Relaxed crystal structures

CmCl3 (P63/m), relaxed in r2SCAN:
{"group": "P6_3/m", "cell": {"a": 7.446, "c": 4.196}, "sites": [["Cm", "2c", "1/3", "2/3", 0.25], ["Cl", "6h", 0.3902, 0.0869, 0.25]]}

ThCl3 (P63/m), no spin, relaxed in r2SCAN:
{"group": "P6_3/m", "cell": {"a": 8.274, "c": 3.623}, "sites": [["Th", "2c", "1/3", "2/3", 0.25], ["Cl", "6h", 0.3867, 0.0831, 0.25]]}

BaCl3 (P21/m), relaxed in r2SCAN:
{"group": "P2_1/m", "cell": {"a": 6.773, "b": 4.754, "c": 8.106, "beta": 102.33}, "sites": [["Ba", "2e", 0.1126, 0.25, 0.2588], ["Cl", "2e", 0.1555, 0.25, 0.6556], ["Cl", "2e", 0.5919, 0.25, 0.4544], ["Cl", "2e", 0.7718, 0.25, 0.9378]]}
